Relaxed structures from a DFT study of O on B's site in free-standing monolayer h-BN

They can include metastable forms and reference structures, such as a clean host or a free molecule. Learned potentials proposed many of the starting structures, and made any amorphous part.

A slab (B80N81O, charge -1), relaxed in HSE06:
162
Lattice="22.4557 0 0 -11.2278 19.4472 0 0 0 16" pbc="T T F"
N 0 1.552 7.093
B -1.156 2.181 7.492
B 1.156 2.181 7.491
N -1.241 3.646 7.705
N 1.241 3.646 7.704
B 0 4.353 7.735
N 2.424 1.445 7.806
N 20.032 1.445 7.807
N 3.72 3.601 7.829
N 18.735 3.601 7.833
B -2.47 4.333 7.814
B 2.47 4.333 7.811
N 0 5.802 7.843
N 4.945 1.436 7.927
N 7.46 1.436 7.945
N 14.996 1.436 7.947
N 17.511 1.436 7.929
B 3.674 2.149 7.853
B 18.782 2.149 7.856
B 6.197 2.15 7.928
B 8.714 2.151 7.946
B 13.742 2.151 7.947
B 16.259 2.15 7.93
N 6.218 3.593 7.914
N 8.722 3.592 7.944
N 13.734 3.592 7.947
N 16.238 3.593 7.918
B 4.962 4.311 7.886
B 7.466 4.308 7.936
B 14.989 4.308 7.94
B 17.494 4.311 7.891
N -2.491 5.784 7.888
N 2.491 5.784 7.884
N 4.98 5.76 7.919
N 17.476 5.76 7.924
B -3.733 6.488 7.93
B -1.245 6.503 7.896
B 1.245 6.503 7.894
B 3.733 6.488 7.925
B 2.378 0.033 8.035
B 4.923 -0.002 7.965
B 17.533 -0.002 7.966
B 20.078 0.033 8.036
N 9.972 1.436 7.952
N 12.484 1.436 7.953
B 11.228 2.151 7.951
N 11.228 3.591 7.953
B 9.974 4.308 7.955
B 12.482 4.308 7.957
N 9.977 5.749 7.972
N 12.479 5.749 7.974
N 7.477 5.752 7.952
N 14.979 5.752 7.957
B 6.225 6.473 7.953
B 8.725 6.468 7.977
B 11.228 6.466 7.988
B 13.731 6.468 7.981
B 16.231 6.473 7.959
N -3.741 7.934 7.975
N -1.248 7.948 7.958
N 1.248 7.948 7.956
N 3.741 7.934 7.97
N 6.233 7.918 7.988
N 8.729 7.91 8.009
N 11.228 7.907 8.021
N 13.727 7.91 8.012
N 16.223 7.918 7.994
B -4.987 8.644 8.001
B 4.987 8.644 7.995
B 7.48 8.633 8.016
B 9.978 8.627 8.036
B 12.478 8.627 8.038
B 14.975 8.633 8.021
B -2.494 8.657 7.985
B 0 8.661 7.975
B 2.494 8.657 7.981
N -4.99 10.087 8.031
N -2.496 10.1 8.017
N 0 10.105 8.01
N 2.496 10.1 8.013
N 4.99 10.088 8.025
N 7.483 10.074 8.05
B -3.744 10.813 8.032
B -1.248 10.819 8.022
B 1.249 10.819 8.019
B 3.744 10.813 8.027
B 6.238 10.802 8.049
N -3.746 12.255 8.045
N -1.249 12.261 8.033
N 1.249 12.261 8.031
N 3.746 12.255 8.04
B -2.499 12.977 8.037
B 0 12.979 8.03
B 2.499 12.977 8.034
N -2.501 14.417 8.031
N 0 14.419 8.024
N 2.501 14.417 8.029
B -3.754 15.135 8.033
B -1.252 15.136 8.019
B 1.252 15.136 8.018
B 3.754 15.135 8.03
N -3.759 16.574 8.012
N -1.253 16.575 8.001
N 1.253 16.575 8.001
N 3.76 16.574 8.01
B -5.018 17.293 8.012
B -2.509 17.292 7.994
B 0 17.292 7.991
B 2.51 17.292 7.993
B 5.018 17.293 8.011
N -7.565 18.731 8.019
N -5.032 18.729 7.975
N -2.514 18.73 7.972
N 0 18.73 7.972
N 2.514 18.73 7.972
N 5.032 18.729 7.976
N 7.565 18.731 8.02
B -3.777 19.445 7.962
B -1.258 19.445 7.964
B 1.258 19.445 7.965
B 3.777 19.445 7.963
N 9.979 10.067 8.081
N 12.477 10.067 8.083
N 14.973 10.074 8.055
B -6.238 10.802 8.055
B 8.731 10.79 8.086
B 11.228 10.786 8.112
B 13.724 10.79 8.089
N -6.239 12.242 8.075
N 6.24 12.242 8.07
N 8.732 12.228 8.127
N 13.724 12.228 8.13
B -4.996 12.972 8.059
B 4.996 12.972 8.055
B 7.488 12.958 8.107
B 14.967 12.958 8.111
N -7.491 14.397 8.122
N -5 14.412 8.056
N 5 14.412 8.053
N 7.491 14.397 8.119
B -6.253 15.132 8.078
B 6.253 15.132 8.076
N -6.263 16.572 8.056
N 6.263 16.572 8.055
B -7.523 17.296 8.085
B 7.523 17.296 8.085
N 11.228 12.222 8.174
B 9.98 12.945 8.185
B 12.476 12.945 8.186
B 8.741 15.112 8.184
B 13.715 15.112 8.185
N -8.748 16.546 8.176
N 8.749 16.546 8.176
N 9.98 14.377 8.251
N 12.476 14.377 8.252
B 11.228 15.093 8.329
B 9.996 17.247 8.342
B 12.46 17.247 8.342
N -10.028 18.667 8.348
N 10.028 18.667 8.348
N 11.228 16.513 8.457
O 11.228 19.196 8.907

A slab (B80N81O, charge -2, net moment 1 μB), relaxed in r2SCAN+rVV10:
162
Lattice="22.4948 0 0 -11.2474 19.4811 0 0 0 16" pbc="T T F"
O -10.783 19.291 6.863
N -9.824 18.701 7.598
N 11.26 16.598 7.924
B -9.971 17.309 7.917
B 11.25 15.184 8.11
B 9.993 17.375 8.06
N 9.926 18.74 8.099
B 2.489 0.011 8.169
N 10.001 14.433 8.207
N 12.5 14.431 8.221
N 8.749 12.267 8.347
N 11.249 12.266 8.312
B 10.001 13.005 8.287
B 12.496 13.001 8.308
B -8.749 15.16 8.304
B 8.749 15.167 8.264
N -8.738 16.587 8.253
N 8.743 16.583 8.251
N 2.474 1.433 8.406
B 3.703 2.144 8.448
B 7.495 8.658 8.446
B 9.997 8.66 8.438
N 7.498 10.102 8.423
N 9.998 10.101 8.4
N 12.498 10.101 8.417
B 6.248 10.826 8.433
B 8.749 10.83 8.389
B 11.248 10.83 8.377
B 13.747 10.828 8.425
N 6.247 12.265 8.42
N 13.747 12.267 8.391
B -7.5 12.992 8.43
B 7.499 12.994 8.37
N -7.496 14.428 8.42
N 7.495 14.426 8.352
B 6.253 15.157 8.415
N 6.247 16.59 8.441
B -7.505 17.318 8.371
B 7.515 17.325 8.389
N -7.501 18.752 8.394
B 8.806 19.478 8.425
N 4.988 1.437 8.454
N 7.492 1.439 8.512
N 9.996 1.44 8.526
N 12.499 1.44 8.537
B 6.227 2.155 8.485
B 8.739 2.159 8.513
B 11.248 2.16 8.525
B 13.758 2.158 8.544
N 1.248 3.622 8.514
N 3.74 3.603 8.487
N 6.242 3.603 8.487
N 8.745 3.604 8.5
N 11.248 3.605 8.512
N 13.75 3.604 8.537
B 2.476 4.319 8.477
B 4.977 4.316 8.485
B 7.486 4.322 8.49
B 9.994 4.324 8.499
B 12.502 4.324 8.516
N 0 5.788 8.519
N 2.498 5.781 8.47
N 4.995 5.77 8.478
N 7.495 5.769 8.482
N 9.997 5.769 8.484
N 12.499 5.769 8.5
N 15 5.77 8.533
B -3.739 6.489 8.547
B -1.246 6.493 8.527
B 1.246 6.494 8.487
B 3.74 6.49 8.471
B 6.239 6.488 8.474
B 8.743 6.49 8.474
B 11.248 6.491 8.48
B 13.753 6.489 8.504
B 16.257 6.487 8.536
N -3.748 7.941 8.52
N -1.25 7.947 8.505
N 1.25 7.948 8.481
N 3.748 7.941 8.47
N 6.247 7.936 8.461
N 8.747 7.935 8.454
N 11.248 7.935 8.457
N 13.748 7.935 8.481
N 16.248 7.936 8.51
B -4.995 8.657 8.51
B -2.497 8.659 8.509
B 0 8.661 8.492
B 2.497 8.66 8.476
B 4.995 8.658 8.462
B 12.499 8.659 8.452
B 15 8.657 8.486
N -4.998 10.103 8.499
N -2.499 10.107 8.504
N 0 10.109 8.494
N 2.499 10.107 8.48
N 4.998 10.103 8.457
N 14.997 10.101 8.466
B -6.248 10.824 8.481
B -3.749 10.824 8.505
B -1.25 10.825 8.503
B 1.249 10.825 8.491
B 3.749 10.825 8.471
N -6.248 12.266 8.477
N -3.749 12.267 8.513
N -1.25 12.269 8.512
N 1.249 12.269 8.5
N 3.748 12.267 8.475
B -5 12.989 8.501
B -2.5 12.989 8.521
B 0 12.989 8.512
B 2.5 12.989 8.493
B 5 12.991 8.451
N -4.998 14.429 8.511
N -2.499 14.431 8.535
N -0.001 14.431 8.524
N 2.498 14.43 8.504
N 4.996 14.429 8.457
B -6.253 15.154 8.47
B -3.752 15.153 8.532
B -1.251 15.153 8.536
B 1.251 15.153 8.52
B 3.752 15.153 8.491
N -6.247 16.59 8.472
N -3.749 16.593 8.543
N -1.25 16.594 8.546
N 1.248 16.594 8.531
N 3.747 16.592 8.51
B -5.006 17.316 8.519
B -2.503 17.316 8.547
B 0 17.316 8.54
B 2.504 17.315 8.527
B 5.009 17.316 8.499
N -5.002 18.755 8.527
N -2.502 18.757 8.543
N -0.001 18.758 8.541
N 2.498 18.757 8.538
N 4.997 18.754 8.537
N 7.494 18.755 8.482
B -6.269 19.475 8.473
B -3.76 19.477 8.53
B -1.253 19.478 8.537
B 1.253 19.478 8.539
B 3.76 19.476 8.546
B 6.27 19.473 8.545
N 15.002 1.44 8.556
N 17.508 1.439 8.587
B 18.797 2.142 8.647
B 16.272 2.154 8.577
N 16.253 3.604 8.584
B -2.476 4.317 8.618
B 0 4.323 8.567
B 15.01 4.321 8.552
B 17.519 4.316 8.603
N -2.497 5.781 8.558
N 17.501 5.772 8.565
N 20.023 1.438 8.685
B 1.176 2.132 8.701
N -1.244 3.622 8.653
N 18.755 3.606 8.653
B -1.161 2.129 8.853
N 0.037 1.505 9.137

A slab (B80N81O, charge -2, net moment 1 μB), relaxed in HSE06:
162
Lattice="22.4557 0 0 -11.2278 19.4472 0 0 0 16" pbc="T T F"
O -10.737 19.254 6.854
N -9.803 18.671 7.6
N 11.239 16.569 7.919
B -9.954 17.277 7.913
B 9.969 17.348 8.042
N 9.907 18.71 8.048
B 11.229 15.158 8.11
B 2.486 0.013 8.182
N 9.983 14.408 8.214
N 12.478 14.406 8.217
N -8.724 16.558 8.249
N 8.726 16.553 8.25
N 11.229 12.245 8.315
B 9.983 12.982 8.298
B 12.474 12.978 8.302
B -8.735 15.133 8.298
B 8.733 15.14 8.273
N 2.469 1.43 8.431
N 9.981 10.084 8.415
N 12.476 10.083 8.411
N 14.971 10.083 8.449
B 8.734 10.812 8.414
B 11.228 10.811 8.38
B 13.723 10.809 8.412
N 8.734 12.247 8.369
N 13.723 12.245 8.378
B -7.487 12.969 8.415
B 7.486 12.972 8.396
N -7.484 14.402 8.409
N 7.482 14.401 8.371
B 6.242 15.131 8.429
N 6.234 16.561 8.447
B -7.493 17.288 8.374
B 7.501 17.294 8.386
N -7.488 18.719 8.409
B 8.79 19.441 8.397
N 4.979 1.435 8.486
N 7.479 1.437 8.545
B 3.697 2.141 8.479
B 6.216 2.152 8.52
B 8.723 2.155 8.545
B 11.228 2.156 8.547
N 1.247 3.618 8.538
N 3.734 3.597 8.521
N 6.231 3.597 8.526
N 8.729 3.598 8.533
N 11.228 3.598 8.535
N 13.726 3.598 8.547
B 2.472 4.313 8.506
B 4.969 4.309 8.522
B 7.473 4.314 8.527
B 9.977 4.316 8.526
B 12.48 4.316 8.53
N 0 5.779 8.528
N 2.494 5.773 8.496
N 4.986 5.761 8.516
N 7.482 5.76 8.517
N 9.979 5.759 8.509
N 12.477 5.759 8.51
N 14.974 5.759 8.53
B -3.733 6.478 8.536
B -1.244 6.482 8.526
B 1.243 6.483 8.503
B 3.734 6.48 8.504
B 6.228 6.477 8.512
B 8.728 6.479 8.503
B 11.229 6.479 8.495
B 13.729 6.478 8.505
B 16.228 6.475 8.526
N -3.742 7.927 8.504
N -1.248 7.934 8.5
N 1.247 7.934 8.494
N 3.742 7.928 8.502
N 6.236 7.923 8.5
N 8.732 7.922 8.481
N 11.228 7.921 8.466
N 13.724 7.921 8.475
N 16.22 7.922 8.496
B -4.986 8.641 8.492
B -2.493 8.644 8.496
B 0 8.646 8.494
B 2.493 8.645 8.497
B 4.987 8.643 8.498
B 7.483 8.644 8.48
B 9.98 8.645 8.455
B 12.477 8.644 8.451
B 14.974 8.642 8.473
N -4.99 10.085 8.479
N -2.495 10.089 8.489
N -0.001 10.092 8.493
N 2.495 10.09 8.498
N 4.99 10.086 8.491
N 7.486 10.085 8.456
B -6.237 10.805 8.461
B -3.743 10.805 8.487
B -1.248 10.807 8.494
B 1.247 10.807 8.498
B 3.742 10.807 8.495
B 6.237 10.807 8.467
N -6.237 12.244 8.457
N -3.743 12.246 8.494
N -1.248 12.248 8.504
N 1.246 12.248 8.505
N 3.741 12.246 8.495
N 6.236 12.244 8.45
B -4.992 12.966 8.484
B -2.496 12.966 8.508
B -0.001 12.967 8.511
B 2.495 12.967 8.506
B 4.991 12.968 8.474
N -4.99 14.404 8.5
N -2.496 14.406 8.525
N -0.002 14.407 8.526
N 2.493 14.405 8.515
N 4.987 14.404 8.474
B -6.243 15.128 8.463
B -3.746 15.126 8.525
B -1.249 15.126 8.535
B 1.248 15.126 8.528
B 3.745 15.127 8.504
N -6.237 16.561 8.474
N -3.743 16.564 8.546
N 1.245 16.565 8.542
N 3.74 16.563 8.521
B -4.999 17.285 8.528
B 2.499 17.285 8.54
B 4.999 17.285 8.506
N -4.995 18.722 8.547
N 4.987 18.722 8.542
N 7.479 18.722 8.471
B -6.259 19.441 8.496
B 6.259 19.439 8.541
N 9.978 1.438 8.552
N 12.476 1.438 8.554
N 14.975 1.437 8.564
N 17.477 1.436 8.582
B 16.243 2.15 8.577
B 18.765 2.137 8.638
B 13.734 2.154 8.556
N 16.225 3.598 8.582
N 18.722 3.6 8.645
B -2.472 4.31 8.614
B 0 4.317 8.579
B 14.984 4.313 8.553
B 17.488 4.308 8.596
N -2.493 5.771 8.55
N 17.47 5.761 8.555
N -1.249 16.565 8.55
B -2.5 17.285 8.555
B -0.001 17.286 8.551
N -2.498 18.725 8.562
N -0.002 18.725 8.557
N 2.493 18.724 8.552
B -3.754 19.443 8.554
B -1.252 19.444 8.558
B 1.25 19.444 8.555
B 3.752 19.442 8.555
N 19.988 1.433 8.671
B 1.172 2.133 8.722
N -1.243 3.617 8.656
B -1.161 2.127 8.851
N 0.034 1.506 9.146

A slab (B80N81O, net moment 1 μB), relaxed in r2SCAN+rVV10:
162
Lattice="22.4948 0 0 -11.2474 19.4811 0 0 0 16" pbc="T T F"
N 22.374 0.069 7.216
N -0.079 1.404 7.649
N 19.946 1.471 7.648
B 19.967 0.043 7.717
B 18.707 2.187 7.734
B 21.194 2.167 7.714
N 9.991 18.847 7.652
B 17.485 0.016 7.829
N 17.47 1.457 7.787
B 16.224 2.177 7.833
N -1.273 3.599 7.825
N 16.226 3.619 7.84
N 18.72 3.623 7.783
B 17.474 4.343 7.829
B 19.976 4.331 7.821
N 7.494 18.784 7.832
B 14.991 0.007 7.888
N 14.981 1.45 7.876
B 1.205 2.071 7.907
B 13.732 2.171 7.913
N 1.217 3.537 7.924
N 13.731 3.615 7.916
B -0.014 4.297 7.876
B 14.979 4.339 7.889
N -0.007 5.745 7.898
N -2.51 5.77 7.862
N 14.982 5.782 7.913
N 17.482 5.782 7.868
B -1.253 6.479 7.889
B 1.242 6.468 7.937
B 16.233 6.503 7.906
B 18.736 6.495 7.878
N -3.752 7.936 7.913
N -1.249 7.924 7.912
N 1.249 7.916 7.94
N 16.239 7.944 7.942
B -2.497 8.65 7.924
B 0.003 8.644 7.93
B 17.493 8.658 7.944
N 0.007 10.089 7.942
N 2.514 14.43 7.949
N 5.017 14.441 7.947
B 3.763 15.157 7.939
B 6.267 15.171 7.944
N 3.761 16.601 7.923
N 6.268 16.614 7.907
N 8.793 16.658 7.929
B 2.508 17.319 7.935
B 5.01 17.327 7.9
B 7.518 17.344 7.883
B 10.056 17.401 7.91
N 2.499 18.762 7.924
N 4.996 18.77 7.872
B 12.496 0.002 7.954
N 9.991 1.442 8.024
N 12.487 1.446 7.95
B 11.237 2.167 7.986
N 3.72 3.559 8.039
N 8.735 3.604 8.042
N 11.234 3.611 7.986
B 2.469 4.277 7.987
B 4.973 4.298 8.044
B 7.482 4.321 8.049
B 9.984 4.33 8.014
B 12.482 4.336 7.957
N 2.482 5.731 7.974
N 4.982 5.747 8.019
N 7.485 5.765 8.033
N 9.985 5.775 8.013
N 12.484 5.78 7.969
B 3.733 6.466 7.993
B 6.233 6.481 8.022
B 8.735 6.495 8.024
B 11.235 6.501 7.998
B 13.734 6.503 7.954
N 3.744 7.916 7.981
N 6.242 7.929 8.011
N 8.741 7.941 8.022
N 11.238 7.946 8.012
N 13.737 7.946 7.981
B 2.499 8.643 7.959
B 4.994 8.649 7.992
B 7.492 8.662 8.016
B 9.99 8.669 8.023
B 12.489 8.669 8.011
B 14.989 8.666 7.979
N -4.996 10.099 7.981
N -2.493 10.093 7.952
N 2.506 10.09 7.956
N 5.004 10.098 7.983
N 7.501 10.11 8.012
N 9.997 10.116 8.032
N 12.493 10.114 8.038
N 14.994 10.108 8.017
B -6.245 10.821 8.02
B -3.742 10.815 7.982
B -1.241 10.813 7.955
B 1.258 10.813 7.95
B 3.755 10.819 7.966
B 6.253 10.831 7.993
B 8.751 10.842 8.023
B 11.246 10.841 8.047
B 13.745 10.833 8.049
N -3.737 12.257 8.018
N -1.237 12.256 7.976
N 1.262 12.259 7.954
N 3.762 12.266 7.959
N 6.264 12.28 7.984
N 8.762 12.293 8.021
B -2.486 12.978 8.01
B 0.013 12.98 7.969
B 2.512 12.985 7.953
B 5.012 12.996 7.964
B 7.514 13.015 7.996
B 10.012 13.025 8.044
N -2.483 14.421 8.037
N 0.014 14.424 7.979
N 7.525 14.465 7.979
N 10.025 14.479 8.041
B -1.235 15.145 8.013
B 1.263 15.149 7.962
B 8.778 15.204 7.99
N -1.236 16.589 8.024
N 1.26 16.593 7.961
B 0.01 17.314 7.991
N 0.003 18.758 7.99
B -1.247 19.479 8.028
N 7.49 1.435 8.096
B 3.71 2.111 8.117
B 6.233 2.149 8.11
B 8.738 2.16 8.054
N 6.231 3.591 8.07
N -6.239 12.262 8.065
N 11.253 12.289 8.069
N 13.75 12.277 8.092
B -7.487 12.984 8.106
B -4.985 12.978 8.064
B 12.503 13.009 8.107
N -4.979 14.418 8.111
B -3.731 15.141 8.09
B 11.274 15.212 8.117
N -3.729 16.584 8.114
B -2.484 17.309 8.069
N -2.491 18.753 8.071
B -3.741 19.473 8.11
N 2.45 1.36 8.151
N 4.983 1.421 8.162
N -7.478 14.422 8.163
N 12.509 14.455 8.16
B -8.723 15.147 8.207
B -6.225 15.137 8.172
N -6.216 16.576 8.232
N 11.294 16.679 8.152
B -4.975 17.303 8.174
N -4.982 18.746 8.167
B -6.232 19.462 8.21
N -8.707 16.577 8.32
B -7.457 17.293 8.313
N -7.462 18.733 8.321
B -9.928 17.332 8.421
B -8.727 19.412 8.421
O -9.825 18.659 8.784

A slab (B80N81O, net moment 1 μB), relaxed in HSE06:
162
Lattice="22.4557 0 0 -11.2278 19.4472 0 0 0 16" pbc="T T F"
N 22.34 0.062 7.204
N -0.078 1.395 7.601
N 19.913 1.466 7.566
B 18.675 2.182 7.633
B 21.158 2.162 7.637
N 9.98 18.815 7.614
B 17.455 0.015 7.74
B 19.934 0.041 7.651
N 17.439 1.454 7.686
B 16.195 2.173 7.735
N -1.27 3.592 7.73
N 16.197 3.613 7.743
N 18.687 3.617 7.672
B 17.443 4.335 7.724
B 19.942 4.323 7.714
B 14.964 0.007 7.8
N 14.954 1.448 7.786
B 13.708 2.168 7.839
B -0.013 4.288 7.796
B 14.952 4.332 7.813
N -0.006 5.734 7.81
N -2.505 5.76 7.752
N 17.45 5.773 7.769
B -1.25 6.468 7.788
B 16.204 6.492 7.831
B 18.704 6.484 7.776
N -3.746 7.923 7.819
N -1.246 7.91 7.812
B -2.493 8.635 7.829
B 0.003 8.628 7.842
N 3.755 16.571 7.848
B 5.002 17.296 7.826
B 7.507 17.314 7.832
N 2.494 18.73 7.842
N 4.987 18.736 7.785
N 7.481 18.75 7.758
B 12.473 0.002 7.884
N 12.465 1.444 7.887
B 1.202 2.064 7.87
B 11.217 2.163 7.946
N 1.215 3.528 7.871
N 13.706 3.609 7.853
B 2.463 4.268 7.949
B 12.46 4.328 7.921
N 2.478 5.72 7.929
N 14.955 5.772 7.85
B 1.24 6.456 7.867
B 13.709 6.492 7.924
N 1.247 7.901 7.866
N 16.209 7.93 7.882
B 2.494 8.627 7.906
B 17.462 8.644 7.873
N -4.988 10.082 7.925
N -2.489 10.075 7.865
N 0.008 10.071 7.855
N 2.502 10.072 7.899
B -3.736 10.797 7.916
B -1.239 10.794 7.869
B 1.256 10.794 7.876
B 3.749 10.8 7.929
N -1.235 12.235 7.896
N 1.26 12.237 7.878
N 3.756 12.244 7.914
B -2.482 12.955 7.946
B 0.013 12.957 7.89
B 2.507 12.962 7.888
B 5.003 12.973 7.934
N 0.014 14.399 7.903
N 2.51 14.405 7.878
N 5.009 14.416 7.903
B -1.233 15.119 7.95
B 1.261 15.123 7.886
B 3.757 15.13 7.874
B 6.257 15.145 7.909
N 1.258 16.565 7.884
N 6.258 16.585 7.852
N 8.78 16.631 7.906
B 0.01 17.284 7.924
B 2.503 17.288 7.855
B 10.041 17.374 7.894
N 0.003 18.725 7.93
N 9.973 1.439 7.993
B 8.723 2.157 8.042
N 3.712 3.553 8.026
N 8.719 3.598 8.044
N 11.214 3.605 7.962
B 4.963 4.29 8.042
B 9.966 4.323 8.013
N 4.972 5.736 8.018
N 9.968 5.765 8.03
N 12.462 5.77 7.952
B 3.725 6.454 7.969
B 6.221 6.47 8.037
B 11.215 6.49 8.009
N 3.737 7.902 7.954
N 6.23 7.916 8.029
N 11.219 7.932 8.04
N 13.713 7.932 7.97
B 4.984 8.634 7.987
B 7.478 8.647 8.048
B 12.467 8.654 8.028
B 14.963 8.651 7.952
N 4.995 10.081 7.974
N 7.488 10.093 8.044
N 14.968 10.09 8.007
B -6.234 10.802 7.995
B 6.242 10.813 8.002
N -3.731 12.236 7.964
N 6.253 12.259 7.982
B -4.976 12.955 8.037
B 7.501 12.993 8.005
N -2.479 14.396 7.983
N 7.513 14.441 7.971
B 8.763 15.18 7.989
N -1.234 16.56 7.966
B -2.48 17.279 8.031
N -2.487 18.721 8.04
B -1.245 19.445 7.987
N 2.443 1.357 8.142
N 7.477 1.433 8.089
B 3.701 2.107 8.11
B 6.221 2.145 8.11
N 6.219 3.585 8.076
B 7.468 4.313 8.06
N 7.471 5.756 8.055
B 8.719 6.483 8.052
N 8.725 7.927 8.062
B 9.973 8.654 8.064
N 9.979 10.098 8.08
N 12.471 10.096 8.069
B 8.735 10.824 8.063
B 11.226 10.822 8.09
B 13.721 10.814 8.066
N -6.228 12.24 8.054
N 8.746 12.272 8.054
N 11.232 12.268 8.113
N 13.726 12.255 8.118
B -7.474 12.961 8.119
B 9.994 13.003 8.08
B 12.48 12.986 8.144
N -4.97 14.393 8.095
N 10.007 14.456 8.065
B -3.724 15.114 8.058
B 11.254 15.188 8.142
N -3.722 16.555 8.09
B -3.734 19.439 8.097
N 4.973 1.419 8.162
N -7.464 14.396 8.183
N 12.486 14.431 8.194
B -8.707 15.12 8.236
B -6.213 15.11 8.178
N -6.204 16.547 8.242
N 11.274 16.653 8.165
B -4.965 17.273 8.169
N -4.973 18.713 8.163
B -6.22 19.428 8.213
N -8.691 16.548 8.347
B -7.443 17.263 8.331
N -7.448 18.701 8.333
B -9.909 17.303 8.439
B -8.711 19.379 8.427
O -9.803 18.628 8.796

A slab (B80N81O, charge +1, net moment 2 μB), relaxed in HSE06:
162
Lattice="22.4557 0 0 -11.2278 19.4472 0 0 0 16" pbc="T T F"
N 0 1.724 7.361
B -1.24 2.236 7.839
B 1.24 2.236 7.84
N -1.253 3.662 7.96
N 1.254 3.662 7.961
B 0 4.38 7.984
N 2.424 1.446 8.144
N 20.032 1.446 8.142
B -2.499 4.36 8.11
B 2.499 4.36 8.111
N 0 5.802 8.108
B 3.706 2.17 8.213
B 18.75 2.17 8.211
N 3.725 3.605 8.179
N 18.731 3.605 8.177
N -2.496 5.789 8.183
N 2.496 5.789 8.184
B -1.25 6.515 8.179
B 1.25 6.515 8.179
B 2.441 0.033 8.318
B 4.949 0.006 8.343
B 17.506 0.006 8.339
B 20.015 0.033 8.316
N 4.945 1.441 8.302
N 7.461 1.439 8.346
N 14.995 1.439 8.343
N 17.51 1.441 8.299
B 6.214 2.16 8.316
B 13.735 2.156 8.35
B 16.242 2.16 8.314
N 6.221 3.596 8.301
N 8.723 3.593 8.348
N 13.732 3.593 8.346
N 16.235 3.596 8.299
B 4.98 4.324 8.254
B 7.477 4.314 8.33
B 14.979 4.314 8.329
B 17.475 4.324 8.252
N 4.983 5.762 8.277
N 7.479 5.752 8.341
N 14.977 5.752 8.34
N 17.472 5.762 8.276
B -3.745 6.499 8.258
B 3.745 6.499 8.258
B 6.234 6.478 8.326
B 16.222 6.478 8.326
N -3.743 7.935 8.308
N -1.248 7.947 8.257
N 1.249 7.947 8.257
N 3.743 7.935 8.307
B -2.497 8.661 8.308
B 0 8.667 8.282
B 2.498 8.661 8.306
N 0 10.103 8.338
B 7.462 0.002 8.365
B 9.973 0.001 8.375
B 12.483 0.001 8.373
B 14.993 0.002 8.361
N 9.973 1.439 8.363
N 12.483 1.439 8.362
B 8.721 2.156 8.352
B 11.228 2.155 8.361
N 11.228 3.593 8.36
B 9.977 4.311 8.359
B 12.479 4.311 8.358
N 9.978 5.749 8.369
N 12.478 5.749 8.369
B 8.73 6.468 8.367
B 11.228 6.465 8.38
B 13.726 6.468 8.367
N 6.234 7.917 8.356
N 8.73 7.908 8.388
N 11.228 7.905 8.4
N 13.726 7.908 8.389
N 16.222 7.917 8.357
B -4.991 8.646 8.352
B 4.991 8.646 8.35
B 7.483 8.63 8.387
B 9.979 8.621 8.407
B 12.477 8.621 8.408
B 14.973 8.629 8.388
N -4.99 10.086 8.386
N -2.497 10.099 8.355
N 2.497 10.099 8.353
N 4.99 10.086 8.383
N 7.483 10.07 8.412
N 9.979 10.062 8.431
N 12.477 10.062 8.432
N 14.973 10.07 8.414
B -3.745 10.813 8.384
B -1.249 10.821 8.362
B 1.249 10.821 8.361
B 3.745 10.813 8.381
B 6.238 10.796 8.408
B 8.73 10.778 8.432
B 11.228 10.772 8.445
B 13.725 10.778 8.435
B 16.218 10.796 8.412
N -6.239 12.239 8.431
N 6.239 12.239 8.426
N -3.746 12.254 8.408
N -1.249 12.26 8.392
N 1.249 12.26 8.39
N 3.747 12.254 8.404
B 7.485 12.944 8.442
B 14.971 12.944 8.447
B -4.994 12.967 8.423
B -2.498 12.977 8.405
B 0 12.979 8.397
B 2.498 12.977 8.402
B 4.994 12.967 8.419
N -7.489 14.391 8.45
N -5.001 14.412 8.428
N -2.502 14.418 8.414
N 0 14.42 8.407
N 2.502 14.418 8.41
N 5.001 14.412 8.422
N 7.49 14.391 8.445
B -6.246 15.123 8.434
B -3.75 15.134 8.417
B -1.251 15.137 8.409
B 1.251 15.137 8.407
B 3.751 15.134 8.413
B 6.246 15.123 8.429
N -8.746 16.539 8.443
N 8.746 16.539 8.439
N -6.264 16.573 8.421
N -3.761 16.577 8.407
N -1.254 16.578 8.402
N 1.254 16.578 8.401
N 3.761 16.577 8.403
N 6.264 16.573 8.416
B -7.507 17.283 8.417
B -5.008 17.293 8.4
B -2.505 17.294 8.397
B 0 17.294 8.395
B 2.505 17.294 8.394
B 5.008 17.293 8.395
B 7.507 17.283 8.413
N -7.559 18.733 8.371
N -5.03 18.733 8.37
N -2.513 18.733 8.38
N 0 18.733 8.382
N 2.513 18.733 8.377
N 5.03 18.733 8.366
N 7.559 18.733 8.368
N 8.73 12.221 8.45
N 11.228 12.214 8.467
N 13.726 12.221 8.454
B 9.977 12.92 8.468
B 12.479 12.92 8.47
N 9.978 14.365 8.484
N 12.478 14.365 8.486
B 11.228 15.045 8.502
B 8.733 15.086 8.458
B 13.723 15.086 8.461
N 11.228 16.494 8.521
B 9.997 17.187 8.474
B 12.459 17.187 8.476
N -10.042 18.643 8.459
N 10.042 18.643 8.458
O 11.228 19.281 8.639
